Relaxed structures: C2/m NbAs2(001) on P31c Si3N4(10-10)

8 cells of NbAs2(001) on 3 of Si3N4(10-10), with [100] along [1-213]; the film is strained by +2.7% and −0.4% in the plane and −0.6% along its normal. The learned potential PET-MAD placed the film on the substrate, for up to three pairs of terminations. DFT then relaxed up to 6 Å on each side of the interface, with the rest of the substrate held and the rest of the film rigid, and the same atoms of each slab alone.

The interface (64 As, 144 N, 32 Nb and 108 Si atoms), relaxed in r2SCAN+rVV10:
348
Lattice="5.6136 7.7442 0 -11.2272 7.7442 0 0 0 46.08" pbc="T T F"
Si -0.043 0.753 6.836
Si -5.657 8.497 6.836
Si -0.043 8.497 6.836
N -9.63 8.797 6.978
N -4.016 8.797 6.978
N 1.598 8.797 6.978
N -3.425 3.832 7.113
N 2.188 3.832 7.113
N -3.425 11.576 7.113
N -1.338 1.631 7.309
N -5.534 6.882 7.328
N 0.08 6.882 7.328
N -6.952 9.376 7.309
N -1.338 9.376 7.309
N -5.534 14.626 7.328
Si -2.974 2.337 7.46
Si -8.588 10.081 7.46
Si -2.974 10.081 7.46
N -8.276 6.314 7.685
N -2.663 6.314 7.685
N 2.951 6.314 7.685
Si -9.547 7.311 7.939
Si -3.933 7.311 7.939
Si 1.681 7.311 7.939
Si -2.955 4.718 8.428
Si 2.659 4.718 8.428
Si -6.773 6.425 8.447
Si -1.159 6.425 8.447
Si 4.455 6.425 8.447
Si -2.955 12.462 8.428
Si -1.208 1.581 9.127
N -6.881 4.861 9.124
N -1.267 4.861 9.124
Si -6.821 9.325 9.127
Si -1.208 9.325 9.127
N -6.881 12.605 9.124
N -2.721 2.305 9.277
N -8.334 10.049 9.277
N -2.721 10.049 9.277
N 0.167 2.429 9.615
N -9.642 7.73 9.608
N -6.766 7.704 9.622
N -4.028 7.73 9.608
N -1.152 7.704 9.622
N 1.585 7.73 9.608
N 4.462 7.704 9.622
N -5.447 10.174 9.615
N 0.167 10.174 9.615
N -4.146 4.974 9.742
N 1.467 4.974 9.742
N -4.146 12.718 9.742
Si -5.645 4.106 10.053
Si -0.031 4.106 10.053
Si -9.627 9.355 10.139
Si -4.014 9.355 10.139
Si 1.6 9.356 10.139
Si -5.645 11.85 10.053
Si -3.997 6.413 10.692
Si 1.617 6.413 10.692
Si -3.997 14.157 10.692
Si -6.785 7.4 11.294
Si -1.172 7.4 11.294
Si 4.442 7.4 11.294
N -8.209 6.502 11.69
N -5.39 6.506 11.713
N -2.595 6.502 11.69
N 0.223 6.506 11.713
N 3.018 6.502 11.69
N -5.39 14.25 11.713
N -0.316 3.872 11.785
N -5.929 11.616 11.785
N -0.316 11.616 11.785
N -9.697 9.431 11.861
N -4.083 9.431 11.861
N 1.53 9.431 11.861
N -1.277 1.158 12.166
N -6.89 8.902 12.166
N -1.277 8.902 12.166
Si -0.001 2.301 12.436
Si -5.615 10.045 12.436
Si -0.001 10.045 12.436
Si -5.615 5.221 12.82
Si -0.001 5.221 12.82
Si -5.615 12.966 12.82
Si -8.422 9.093 12.986
Si -2.808 9.093 12.986
Si 2.806 9.093 12.986
Si -8.422 6.173 13.37
Si -2.808 6.173 13.37
Si 2.806 6.173 13.37
N -4.083 5.03 13.64
N 1.53 5.03 13.64
N -4.083 12.774 13.64
N -6.89 5.559 13.946
N -1.277 5.559 13.946
N -6.89 13.303 13.946
N -8.736 7.744 14.021
N -3.123 7.744 14.021
N 2.491 7.744 14.021
N -2.589 2.628 14.144
N 0.218 2.664 14.123
N -8.203 10.372 14.144
N -5.396 10.409 14.123
N -2.589 10.372 14.144
N 0.218 10.409 14.123
Si -3.973 3.558 14.557
Si 1.64 3.558 14.557
Si -3.973 11.303 14.557
Si -1.166 2.557 15.135
Si -6.78 10.301 15.135
Si -1.166 10.301 15.135
Si -6.78 5.501 15.678
Si -1.166 5.501 15.678
Si -8.422 7.966 15.707
Si -2.808 7.966 15.707
Si 2.806 7.966 15.707
Si -6.78 13.245 15.678
N -1.277 1.028 15.951
N -6.89 8.772 15.951
N -1.277 8.772 15.951
N -8.203 6.324 16.235
N -2.589 6.324 16.235
N 3.025 6.324 16.235
N -3.97 3.872 16.256
N -1.163 3.872 16.256
N 1.644 3.872 16.256
N -5.396 6.324 16.277
N 0.218 6.324 16.277
N -6.777 11.616 16.256
N -3.97 11.616 16.256
N -1.163 11.616 16.256
N -5.396 14.068 16.277
N -9.697 8.772 16.562
N -4.083 8.772 16.562
N 1.53 8.772 16.562
Si -0.001 0.222 16.806
Si -3.973 5.501 16.835
Si 1.64 5.501 16.835
Si -5.615 7.966 16.806
Si -0.001 7.966 16.806
Si -3.973 13.245 16.835
Si 1.64 2.557 17.378
Si -3.973 10.301 17.378
Si 1.64 10.301 17.378
Si -1.166 3.558 17.956
Si -6.78 11.303 17.956
Si -1.166 11.303 17.956
N 0.218 2.628 18.369
N -2.589 2.664 18.39
N -8.203 10.409 18.39
N -5.396 10.372 18.369
N -2.589 10.409 18.39
N 0.218 10.372 18.369
N -5.929 7.744 18.492
N -0.316 7.744 18.492
N 5.298 7.744 18.492
N -4.083 5.559 18.567
N 1.53 5.559 18.567
N -4.083 13.303 18.567
N -6.89 5.03 18.872
N -1.277 5.03 18.872
N -6.89 12.774 18.872
Si -5.615 6.173 19.143
Si -0.001 6.173 19.143
Si -5.615 13.917 19.143
Si -0.001 1.349 19.527
Si -5.615 9.093 19.527
Si -0.001 9.093 19.527
Si -2.808 5.221 19.693
Si 2.806 5.221 19.693
Si -2.808 12.966 19.693
Si -2.808 2.301 20.077
Si -8.422 10.045 20.077
Si -2.808 10.045 20.077
N -9.697 8.902 20.347
N -4.083 8.902 20.347
N 1.53 8.902 20.347
N -1.265 1.728 20.634
N -1.278 9.428 20.645
N 2.534 3.882 20.745
N -6.887 9.412 20.658
N -3.133 11.619 20.749
N -3.102 3.884 20.752
N -8.194 6.485 20.845
N -5.4 6.499 20.835
N 0.212 6.512 20.83
N 3.022 6.524 20.805
N -5.387 14.262 20.815
N -2.581 6.487 20.865
Si -9.581 7.415 21.235
Si 1.628 7.426 21.249
Si -3.98 7.397 21.273
Si 4.432 6.485 21.795
Si -6.786 6.37 21.857
Si -1.16 6.422 21.87
Si -1.156 1.715 22.362
Si 2.842 4.126 22.44
Si -6.839 9.304 22.383
Si -1.157 9.381 22.376
Si -2.801 4.118 22.457
Si -2.866 11.826 22.462
N -6.933 4.877 22.741
N -1.281 4.945 22.805
N -6.928 12.783 22.753
N -2.591 2.474 22.936
N -9.574 7.756 22.905
N 1.609 7.768 22.919
N 4.467 7.826 22.852
N -8.216 10.2 22.909
N -2.623 10.159 22.909
N 0.198 2.553 23.01
N -6.82 7.662 22.978
N -3.995 7.666 22.976
N -1.144 7.755 22.961
N 0.191 10.241 22.983
N -5.527 10.059 23.184
N 1.587 4.938 23.313
N -4.068 4.85 23.392
Si -3.996 9.316 23.423
Si -9.624 9.393 23.437
N -4.077 12.617 23.424
Si 1.616 9.402 23.472
Si -5.647 4.107 23.663
Si 0.054 4.178 23.701
Si -5.781 12.536 24.043
Si 1.639 6.482 24.102
Si -3.947 14.221 24.084
Si -4.048 6.373 24.213
Si 4.494 7.418 24.511
Si -1.091 7.337 24.643
Si -6.73 7.243 24.676
N -5.485 14.086 24.825
Si -5.851 10.046 24.926
N 0.259 6.459 25.105
N 2.954 6.921 25.093
N -5.457 6.296 25.15
N -2.693 6.889 25.188
N -9.665 9.333 25.151
N 1.57 9.407 25.224
N -4.172 9.533 25.185
N -8.347 6.805 25.263
N -0.414 11.445 25.314
N -6.438 11.561 25.307
N -0.024 3.913 25.437
N -1.134 1.11 25.464
N -6.84 8.808 25.507
N -1.24 8.738 25.71
Si 0.121 2.262 25.87
Si -2.999 8.527 25.887
Si 2.803 8.421 26.015
Si -8.466 8.474 26.007
Si 0.049 9.927 25.991
Nb 0.411 5.375 27.02
Nb -5.989 4.601 27.129
Nb -7.296 11.388 27.306
Nb -8.89 6.445 27.607
Nb -1.886 7.28 27.626
Nb -4.696 9.343 27.627
Nb -0.718 0.681 27.722
Nb -3.528 2.513 27.714
As 3.331 6.093 27.915
As -3.585 5.192 28.034
As -4.907 11.991 28.038
As -0.93 3.277 28.132
As -6.338 7.146 28.121
As 0.609 8 28.144
As -9.237 9.1 28.152
As -2.179 10.116 28.185
As 1.869 4.033 29.292
As -6.551 9.865 29.472
As -2.251 12.739 29.522
As -0.861 5.907 29.586
As -3.684 7.918 29.604
As 0.413 10.865 29.594
As -5.126 14.653 29.554
As 3.242 8.888 29.706
Nb -5.326 5.683 30.147
Nb 1.669 6.598 30.085
Nb -8.157 7.635 30.131
Nb -6.762 12.452 30.073
Nb 0.215 1.862 30.171
Nb -2.577 3.794 30.187
Nb -1.118 8.617 30.165
Nb -3.949 10.553 30.155
As -0.658 3.513 32.041
As -3.476 5.46 32.033
As 3.554 6.368 31.986
As -6.257 7.363 32.009
As 0.782 8.305 32.006
As -9.072 9.324 32.015
As -2.051 10.283 32.03
As -4.886 12.23 32.008
As -0.595 0.647 32.394
As -3.401 2.583 32.394
As -6.208 4.519 32.394
As 0.809 5.487 32.394
As -9.015 6.455 32.394
As -1.998 7.423 32.394
As -4.805 9.359 32.394
As -7.611 11.295 32.394
Nb -1.494 2.31 34.259
Nb -4.3 4.246 34.259
Nb 2.717 5.214 34.259
Nb -7.107 6.182 34.259
Nb -0.09 7.15 34.259
Nb -9.914 8.118 34.259
Nb -2.897 9.086 34.259
Nb -5.704 11.022 34.259
As 1.103 3.026 34.8
As -1.704 4.962 34.8
As -4.511 6.898 34.8
As 2.506 7.866 34.8
As -7.318 8.834 34.8
As -0.301 9.802 34.8
As -3.107 11.738 34.8
As -5.914 13.674 34.8
As -0.355 0.966 36.38
As -3.162 2.902 36.38
As -5.969 4.838 36.38
As 1.048 5.806 36.38
As -8.775 6.774 36.38
As -1.759 7.742 36.38
As -4.565 9.678 36.38
As -7.372 11.614 36.38
Nb -0.569 3.608 36.861
Nb -3.376 5.545 36.861
Nb 3.641 6.513 36.861
Nb -6.183 7.481 36.861
Nb 0.834 8.449 36.861
Nb -8.989 9.417 36.861
Nb -1.972 10.385 36.861
Nb -4.779 12.321 36.861
As 1.283 3.286 38.898
As -1.524 5.222 38.898
As -4.331 7.158 38.898
As 2.686 8.126 38.898
As -7.138 9.094 38.898
As -0.121 10.062 38.898
As -2.927 11.998 38.898
As -5.734 13.934 38.898
As -1.09 2.86 39.332
As -3.897 4.796 39.332
As 3.12 5.764 39.332
As -6.703 6.732 39.332
As 0.314 7.7 39.332
As -9.51 8.668 39.332
As -2.493 9.636 39.332
As -5.3 11.572 39.332

The strained slab of C2/m NbAs2(001) alone (64 As and 32 Nb atoms), relaxed in r2SCAN+rVV10:
96
Lattice="5.6136 7.7442 0 -11.2272 7.7442 0 0 0 25.6" pbc="T T F"
As -1.376 2.447 7.023
As -4.182 4.383 7.023
As 2.834 5.351 7.023
As -6.989 6.319 7.023
As 0.027 7.287 7.022
As -9.796 8.255 7.023
As -2.78 9.223 7.023
As -5.586 11.159 7.023
Nb 0.171 4.537 7.374
Nb -2.635 6.472 7.374
Nb 4.382 7.441 7.374
Nb -5.442 8.409 7.374
Nb 1.575 9.377 7.374
Nb -8.249 10.344 7.374
Nb -1.232 11.313 7.374
Nb -4.039 13.249 7.374
As 1.798 3.888 9.202
As -1.009 5.824 9.202
As -3.815 7.76 9.201
As 3.202 8.728 9.202
As -6.622 9.696 9.202
As 0.395 10.664 9.202
As -2.412 12.6 9.202
As -5.219 14.536 9.202
Nb 0.224 1.754 9.33
Nb -2.583 3.69 9.33
Nb -5.389 5.626 9.33
Nb 1.628 6.594 9.33
Nb -8.196 7.562 9.33
Nb -1.179 8.53 9.33
Nb -3.986 10.466 9.33
Nb -6.793 12.402 9.33
As -0.732 3.356 11.259
As -3.538 5.292 11.259
As 3.478 6.26 11.259
As -6.345 7.228 11.259
As 0.672 8.196 11.259
As -9.152 9.164 11.259
As -2.135 10.132 11.259
As -4.942 12.068 11.259
As -0.655 0.537 11.659
As -3.462 2.473 11.659
As -6.269 4.409 11.659
As 0.748 5.377 11.659
As -9.075 6.345 11.659
As -2.058 7.313 11.659
As -4.865 9.249 11.659
As -7.672 11.185 11.659
Nb -1.554 2.199 13.523
Nb -4.361 4.135 13.523
Nb 2.656 5.103 13.523
Nb -7.168 6.071 13.523
Nb -0.151 7.039 13.523
Nb -9.975 8.007 13.523
Nb -2.958 8.975 13.523
Nb -5.764 10.912 13.523
As 1.042 2.915 14.064
As -1.765 4.851 14.064
As -4.571 6.788 14.064
As 2.446 7.756 14.064
As -7.378 8.724 14.064
As -0.361 9.692 14.064
As -3.168 11.628 14.064
As -5.975 13.564 14.064
As -0.416 0.856 15.644
As -3.223 2.792 15.644
As -6.029 4.728 15.644
As 0.988 5.696 15.644
As -8.836 6.664 15.644
As -1.819 7.632 15.644
As -4.626 9.568 15.644
As -7.433 11.504 15.644
Nb -0.63 3.498 16.125
Nb -3.436 5.434 16.125
Nb 3.581 6.402 16.125
Nb -6.243 7.37 16.125
Nb 0.774 8.338 16.125
Nb -9.05 9.306 16.125
Nb -2.033 10.274 16.125
Nb -4.84 12.21 16.125
As 1.222 3.176 18.162
As -1.585 5.112 18.162
As -4.391 7.048 18.162
As 2.626 8.016 18.162
As -7.198 8.984 18.162
As -0.181 9.952 18.162
As -2.988 11.888 18.162
As -5.795 13.824 18.162
As -1.15 2.75 18.596
As -3.957 4.686 18.596
As 3.06 5.654 18.596
As -6.764 6.622 18.596
As 0.253 7.59 18.596
As -9.571 8.558 18.596
As -2.554 9.526 18.596
As -5.361 11.462 18.596

The interface (64 As, 144 N, 32 Nb and 108 Si atoms), relaxed in r2SCAN+rVV10:
348
Lattice="5.6136 7.7442 0 -11.2272 7.7442 0 0 0 48" pbc="T T F"
N -4.771 6.242 7.246
N 0.843 6.242 7.246
N -4.771 13.986 7.246
N -9.709 9.035 7.429
N -4.096 9.035 7.429
N 1.518 9.035 7.429
N -2.829 3.973 7.827
N 2.784 3.973 7.827
N -2.829 11.717 7.827
Si -10.549 7.752 7.937
Si -4.936 7.752 7.937
Si 0.678 7.752 7.937
Si -3.775 5.329 8.129
Si 1.839 5.329 8.129
Si -3.774 13.073 8.129
Si 1.753 2.566 8.438
Si -3.86 10.31 8.438
Si 1.753 10.31 8.438
Si -1.454 3.574 9.096
Si -7.068 11.318 9.096
Si -1.454 11.318 9.096
N 0.137 2.799 9.333
N -5.476 10.543 9.333
N 0.137 10.543 9.333
N -5.782 7.744 9.479
N -0.168 7.744 9.479
N 5.445 7.744 9.479
N -2.599 2.407 9.636
N -8.212 10.151 9.636
N -2.599 10.151 9.636
N -4.07 5.553 9.802
N 1.544 5.553 9.802
N -4.07 13.297 9.802
N -6.954 5.07 10.001
N -1.34 5.07 10.001
N -6.954 12.814 10.001
Si -5.631 6.179 10.256
Si -0.017 6.179 10.256
Si -5.631 13.924 10.256
Si -0.034 1.431 10.524
Si -5.647 9.175 10.524
Si -0.034 9.175 10.524
Si -2.817 5.232 10.919
Si 2.796 5.232 10.919
Si -2.817 12.976 10.919
Si -2.828 2.238 11.286
Si -8.442 9.982 11.286
Si -2.828 9.982 11.286
N -9.785 8.925 11.498
N -4.171 8.925 11.498
N 1.443 8.925 11.498
N -1.266 1.651 11.785
N -6.88 9.395 11.785
N -1.266 9.395 11.785
N -3.12 3.848 11.889
N 2.494 3.848 11.889
N -5.433 6.541 11.944
N 0.181 6.541 11.944
N -3.12 11.592 11.889
N -5.433 14.285 11.944
N -8.233 6.516 12.038
N -2.62 6.516 12.038
N 2.994 6.516 12.038
Si -9.64 7.454 12.4
Si -4.027 7.454 12.4
Si 1.587 7.454 12.4
Si -6.78 6.429 12.986
Si -1.166 6.429 12.986
Si 4.447 6.429 12.986
Si -1.166 1.629 13.529
Si -6.78 9.373 13.529
Si -1.166 9.373 13.529
Si -2.808 4.094 13.557
Si 2.806 4.094 13.557
Si -2.808 11.838 13.557
N -6.89 4.9 13.802
N -1.277 4.9 13.802
N -6.89 12.644 13.802
N -2.589 2.452 14.086
N 0.218 2.452 14.128
N -9.584 7.744 14.107
N -6.777 7.744 14.107
N -3.97 7.744 14.107
N -1.163 7.744 14.107
N 1.644 7.744 14.107
N 4.45 7.744 14.107
N -8.203 10.196 14.086
N -5.396 10.196 14.128
N -2.589 10.196 14.086
N 0.218 10.196 14.128
N -4.083 4.9 14.412
N 1.53 4.9 14.412
N -4.083 12.644 14.412
Si -5.615 4.094 14.657
Si -0.001 4.094 14.657
Si -9.587 9.373 14.685
Si -3.973 9.373 14.685
Si 1.64 9.373 14.685
Si -5.615 11.838 14.657
Si -3.973 6.429 15.228
Si 1.64 6.429 15.228
Si -3.973 14.173 15.228
Si -6.78 7.431 15.806
Si -1.166 7.431 15.806
Si 4.447 7.431 15.806
N -8.203 6.536 16.241
N -5.396 6.5 16.22
N -2.589 6.536 16.241
N 0.218 6.5 16.22
N 3.024 6.536 16.241
N -5.396 14.244 16.22
N -0.316 3.872 16.343
N -5.929 11.616 16.343
N -0.316 11.616 16.343
N -9.697 9.431 16.418
N -4.083 9.431 16.418
N 1.53 9.431 16.418
N -1.277 1.158 16.723
N -6.89 8.902 16.723
N -1.277 8.902 16.723
Si -0.001 2.301 16.994
Si -5.615 10.045 16.994
Si -0.001 10.045 16.994
Si -5.615 5.221 17.378
Si -0.001 5.221 17.378
Si -5.615 12.966 17.378
Si -8.422 9.093 17.543
Si -2.808 9.093 17.543
Si 2.806 9.093 17.543
Si -8.422 6.173 17.927
Si -2.808 6.173 17.927
Si 2.806 6.173 17.927
N -4.083 5.03 18.198
N 1.53 5.03 18.198
N -4.083 12.774 18.198
N -6.89 5.559 18.503
N -1.277 5.559 18.503
N -6.89 13.303 18.503
N -8.736 7.744 18.578
N -3.123 7.744 18.578
N 2.491 7.744 18.578
N -2.589 2.628 18.701
N 0.218 2.664 18.68
N -8.203 10.372 18.701
N -5.396 10.409 18.68
N -2.589 10.372 18.701
N 0.218 10.409 18.68
Si -3.973 3.558 19.114
Si 1.64 3.558 19.114
Si -3.973 11.303 19.114
Si -1.166 2.557 19.692
Si -6.78 10.301 19.692
Si -1.166 10.301 19.692
Si -6.78 5.501 20.235
Si -1.166 5.501 20.235
Si -6.78 13.245 20.235
Si -8.422 7.966 20.264
Si -2.808 7.966 20.264
Si 2.806 7.966 20.264
N -1.277 1.028 20.509
N -6.89 8.772 20.509
N -1.277 8.772 20.509
N -3.97 3.872 20.814
N -1.163 3.872 20.814
N 1.644 3.872 20.814
N -8.203 6.324 20.793
N -5.396 6.324 20.835
N -2.589 6.324 20.793
N 0.218 6.324 20.835
N 3.025 6.324 20.793
N -6.777 11.616 20.814
N -3.97 11.616 20.814
N -1.163 11.616 20.814
N -5.396 14.068 20.835
N -9.697 8.772 21.119
N -4.083 8.772 21.119
N 1.53 8.772 21.119
Si -0.001 0.222 21.363
Si -3.973 5.501 21.392
Si 1.64 5.501 21.392
Si -5.615 7.966 21.363
Si -0.001 7.966 21.363
Si -3.973 13.245 21.392
Si 1.656 2.553 21.93
Si -3.969 10.305 21.934
Si 1.654 10.306 21.932
Si -1.158 3.56 22.518
Si -6.785 11.296 22.513
Si -1.167 11.321 22.522
N 0.236 2.624 22.912
N -8.18 10.353 22.943
N -5.396 10.378 22.908
N 0.234 10.4 22.912
N -2.583 2.67 22.962
N -5.93 7.737 23.041
N -2.595 10.44 22.962
N -4.115 5.527 23.113
N 1.516 5.544 23.121
N 5.301 7.72 23.059
N -0.296 7.775 23.051
N -4.129 13.283 23.138
N -1.294 5.051 23.41
N -6.92 5.041 23.46
N -6.922 12.752 23.451
Si -5.619 6.176 23.703
Si -0.011 6.185 23.663
Si -5.654 13.902 23.767
Si -5.585 9.093 24.05
Si 0.054 1.33 24.053
Si 0.032 9.14 24.074
Si -2.834 5.258 24.239
Si 2.775 5.193 24.26
Si -2.862 12.982 24.261
Si -8.386 9.934 24.628
Si -2.801 10.053 24.646
Si -2.759 2.336 24.663
N -4.073 8.927 24.844
N -9.677 8.82 24.918
N 1.549 8.948 24.945
N -1.192 1.736 25.163
N 2.44 3.783 25.239
N -6.823 9.375 25.219
N -1.214 9.551 25.191
N -3.045 3.915 25.32
N 0.183 6.544 25.348
N -2.671 6.632 25.271
N -3.154 11.632 25.341
N -8.293 6.476 25.438
N -5.404 6.519 25.398
N 2.972 6.502 25.387
N -5.506 14.205 25.499
Si 1.603 7.435 25.815
Si -4.036 7.545 25.935
Si -9.696 7.402 26.046
Si -1.279 6.579 26.232
Si -6.814 6.338 26.324
Si 4.294 6.436 26.525
Si -0.832 1.655 26.851
Si 2.693 3.893 26.918
Si -2.853 4.151 27.049
Si -6.581 9.143 26.96
Si -1.015 9.545 26.953
Si -2.734 11.726 27.002
N -6.926 4.904 27.351
N -1.529 5.319 27.366
N -1.197 7.865 27.376
N -2.643 10.074 27.399
N -7.33 12.755 27.449
N -2.127 2.632 27.497
N -6.993 7.546 27.493
N -7.828 10.197 27.496
N 4.344 7.853 27.554
As 1.481 7.541 28.214
Nb -3.934 9.023 28.547
Nb -5.259 4.109 28.797
Nb -10.756 8.096 28.779
Nb -7.838 6.323 28.89
Nb -1.111 6.591 28.919
Nb -6.647 11.085 28.93
Nb 2.032 5.169 29.036
Nb 3.062 9.481 29.159
As -4.058 11.582 29.353
As 0.304 2.888 29.562
As -5.258 6.731 29.593
As -2.783 4.641 29.715
As -8.147 8.824 29.779
As -0.944 9.704 29.807
As -6.673 13.684 29.822
As -2.737 7.493 30.866
As -5.466 9.471 30.873
As -1.292 12.373 30.929
As -4.022 14.366 30.937
As 1.417 10.31 31.039
As -8.265 11.389 31.037
As 0.223 5.672 31.058
As 4.395 8.466 31.153
Nb -2.924 10.127 31.514
Nb -1.474 3.365 31.592
Nb -4.394 5.234 31.633
Nb -7.085 7.241 31.622
Nb -9.925 9.191 31.646
Nb -5.673 12.079 31.626
Nb 2.785 6.286 31.694
Nb -0.128 8.21 31.689
As 0.387 3.109 33.507
As -2.431 5.018 33.477
As -5.22 6.954 33.506
As 1.766 7.956 33.504
As -8.033 8.891 33.512
As -1.067 9.856 33.497
As -3.789 11.772 33.465
As -6.608 13.729 33.525
As -2.37 2.161 33.87
As -5.177 4.097 33.87
As 1.84 5.065 33.87
As -7.984 6.033 33.87
As -0.967 7.001 33.87
As -10.791 7.969 33.87
As -3.774 8.937 33.87
As -6.58 10.873 33.87
Nb -0.462 1.888 35.735
Nb -3.269 3.824 35.735
Nb -6.076 5.76 35.735
Nb 0.941 6.728 35.735
Nb -8.883 7.696 35.735
Nb -1.866 8.664 35.735
Nb -4.673 10.6 35.735
Nb -7.479 12.536 35.735
As -0.673 4.54 36.276
As -3.48 6.476 36.276
As 3.537 7.444 36.276
As -6.287 8.412 36.276
As 0.731 9.38 36.276
As -9.093 10.348 36.276
As -2.076 11.316 36.276
As -4.883 13.252 36.276
As -2.131 2.48 37.856
As -4.938 4.416 37.856
As 2.079 5.384 37.856
As -7.745 6.352 37.856
As -0.727 7.32 37.856
As -10.551 8.288 37.856
As -3.534 9.256 37.856
As -6.341 11.192 37.856
Nb 0.462 3.186 38.337
Nb -2.345 5.122 38.337
Nb -5.152 7.058 38.337
Nb 1.865 8.026 38.337
Nb -7.958 8.994 38.337
Nb -0.941 9.962 38.337
Nb -3.748 11.898 38.337
Nb -6.555 13.834 38.337
As -0.493 4.8 40.374
As -3.3 6.736 40.374
As 3.717 7.704 40.374
As -6.106 8.672 40.374
As 0.91 9.64 40.374
As -8.913 10.608 40.374
As -1.896 11.576 40.374
As -4.703 13.512 40.374
As -0.059 2.438 40.808
As -2.865 4.374 40.808
As -5.672 6.31 40.808
As 1.345 7.278 40.808
As -8.479 8.246 40.808
As -1.462 9.214 40.808
As -4.269 11.15 40.808
As -7.076 13.086 40.808
